Relaxed surfaces of Hg4BeSe5 (I-4)

Miller indices refer to the conventional cell with roughly a = 9.5 Å, c = 6.0 Å. A slab's termination, or an adsorbate's site, needn't be the most stable one. Unless it was free, the lattice is the bulk crystal's, which may come from another functional.

A (100) slab (3 Be, 12 Hg and 15 Se atoms), relaxed in r2SCAN+rVV10:
30
Lattice="5.9586 0 0 0 9.3377 0 0 0 28.8428" pbc="T T F"
Se 4.905 8.398 8.047
Hg 2.976 0.555 8.235
Se 1.038 1.872 8.955
Se 4.618 4.499 9.435
Hg 3.289 6.677 9.441
Be 0.014 0.038 9.779
Hg 2.92 2.873 10.638
Se 1.228 7.645 10.647
Se 4.631 0.828 11.429
Hg 5.787 5.428 11.593
Hg 2.986 8.435 12.537
Se 1.686 3.897 12.748
Hg 5.912 2.006 13.447
Se 4.246 6.311 13.597
Se 1.404 0 14.421
Be 2.962 4.669 14.421
Se 4.246 3.026 15.246
Hg 5.912 7.331 15.396
Se 1.686 5.441 16.095
Hg 2.986 0.902 16.306
Hg 5.787 3.909 17.25
Se 4.631 8.51 17.414
Se 1.228 1.693 18.196
Hg 2.92 6.465 18.205
Be 0.014 9.3 19.064
Hg 3.289 2.661 19.402
Se 4.618 4.839 19.408
Se 1.038 7.466 19.887
Hg 2.976 8.783 20.608
Se 4.905 0.939 20.796

A (132) slab (5 Be, 20 Hg and 25 Se atoms), relaxed in r2SCAN+rVV10 with the first 10 atoms held:
50
Lattice="7.2438 0 0 -2.3424 17.0992 0 0 0 23.0908" pbc="T T F"
Se 4.944 4.07 11.265
Hg 0.105 10.273 11.449
Se 2.397 0.824 11.522
Hg 2.331 3.473 11.486
Hg 4.906 6.715 11.546
Se 2.509 11.408 11.546
Be 2.451 13.649 11.522
Se 4.559 14.407 11.451
Hg 4.803 17.035 11.607
Se 0.133 7.61 11.826
Se 2.479 0.675 6.944
Se 4.891 14.421 7.041
Se 2.09 10.865 7.123
Se 0.185 7.975 7.169
Se 5.083 3.992 7.45
Hg 5.394 6.524 7.771
Hg 2.702 13.283 7.823
Hg -2.164 16.89 7.829
Hg 2.67 3.104 7.865
Be 0.252 10.016 7.887
Se -1.15 10.957 9.219
Hg 1.186 17.088 9.235
Hg 3.468 10.25 9.307
Hg -1.181 13.663 9.282
Be 6.007 3.368 9.362
Se 0.86 4.206 9.367
Hg 1.086 6.894 9.426
Se 3.633 7.624 9.425
Se 5.973 1.119 9.497
Se 1.324 14.448 9.738
Se 1.366 14.355 13.349
Se 1.199 4.582 13.589
Se 3.313 7.623 13.554
Se -1.222 11.12 13.614
Hg -1.25 13.79 13.643
Hg 5.969 3.524 13.678
Be 1.202 6.828 13.69
Hg 3.51 10.278 13.827
Hg 1.239 16.973 13.762
Se 6.087 0.809 13.884
Hg 5.109 6.599 15.125
Be -2.076 16.899 15.133
Hg 2.623 3.089 15.242
Hg 0.45 9.985 15.238
Hg 2.938 13.505 15.284
Se 0.274 7.42 15.61
Se 2.131 0.632 15.844
Se 5.069 14.872 15.868
Se 4.87 4.142 15.984
Se 2.594 11.098 16.172

A (110) slab (4 Be, 16 Hg and 20 Se atoms), relaxed in r2SCAN+rVV10 with the first 14 atoms held:
40
Lattice="7.2438 0 0 2.3424 10.8626 0 0 0 27.3456" pbc="T T F"
Hg 3.681 1.67 11.604
Hg 8.474 7.102 11.604
Se 6.152 0.885 12.117
Se 3.701 6.317 12.117
Hg 7.146 3.215 12.932
Hg 4.695 8.646 12.932
Se 2.397 2.716 13.673
Se 7.19 8.147 13.673
Hg 3.673 4.916 14.413
Hg 8.466 10.348 14.413
Se 6.077 4.12 15.228
Se 3.626 9.551 15.228
Hg 2.331 1.061 15.741
Hg 7.124 6.492 15.741
Se 3.245 0.164 6.767
Hg 5.113 1.238 7.942
Se 4.959 6.599 8.421
Hg 5.641 9.181 8.472
Se 0.28 1.286 8.578
Hg 2.839 7.772 8.81
Hg 1.254 3.441 9.626
Se 3.835 3.493 9.63
Se 8.288 9.119 9.798
Be 4.763 5.395 10.345
Be 0.087 0.035 10.405
Se 4.533 10.338 10.92
Se 6.904 5.019 10.981
Se 4.953 0.794 16.384
Se 2.501 6.207 16.412
Be 6.022 2.671 16.964
Be 3.585 8.16 16.957
Se 5.793 8.035 17.552
Se 0.797 2.051 17.73
Hg 2.564 3.881 17.784
Hg 5.497 5.773 18.464
Se 4.94 3.423 18.849
Se 2.504 8.719 18.837
Hg 7.753 10.356 18.8
Hg 4.293 10.27 19.609
Se 3.889 0.564 20.52
